Relaxed crystal structures

Li4NbSe2Cl3 (P63/mmc), relaxed in r2SCAN+rVV10:
{"group": "P6_3/mmc", "cell": {"a": 3.541, "c": 31.148}, "sites": [["Cl", "2a", 0, 0, 0], ["Li", "4f", "1/3", "2/3", 0.0474], ["Cl", "4f", "2/3", "1/3", 0.0948], ["Li", "4e", 0, 0, 0.1416], ["Se", "4f", "1/3", "2/3", 0.1971], ["Nb", "2b", 0, 0, 0.25]]}

Li4NbSe2Cl3 (R-3m), relaxed in r2SCAN+rVV10:
{"group": "R-3m", "cell": {"a": 3.538, "c": 93.627}, "sites": [["Li", "3a", 0, 0, 0], ["Se", "6c", 0, 0, 0.6851], ["Nb", "6c", 0, 0, 0.3695], ["Se", "6c", 0, 0, 0.7204], ["Li", "6c", 0, 0, 0.4056], ["Cl", "6c", 0, 0, 0.0878], ["Li", "6c", 0, 0, 0.7702], ["Cl", "6c", 0, 0, 0.4527], ["Li", "6c", 0, 0, 0.1351], ["Cl", "6c", 0, 0, 0.8176], ["Li", "3b", 0, 0, 0.5]]}

Mg5Nb2Se4Cl8 (P-3m1), relaxed in r2SCAN+rVV10:
{"group": "P-3m1", "cell": {"a": 3.559, "c": 36.889}, "sites": [["Mg", "1a", 0, 0, 0], ["Se", "2d", "1/3", "2/3", 0.0455], ["Nb", "2d", "2/3", "1/3", 0.0923], ["Se", "2d", "1/3", "2/3", 0.1363], ["Cl", "2d", "2/3", "1/3", 0.2228], ["Mg", "2c", 0, 0, 0.2605], ["Cl", "2d", "1/3", "2/3", 0.2982], ["Cl", "2d", "2/3", "1/3", 0.3824], ["Mg", "2c", 0, 0, 0.4202], ["Cl", "2d", "1/3", "2/3", 0.4579]]}
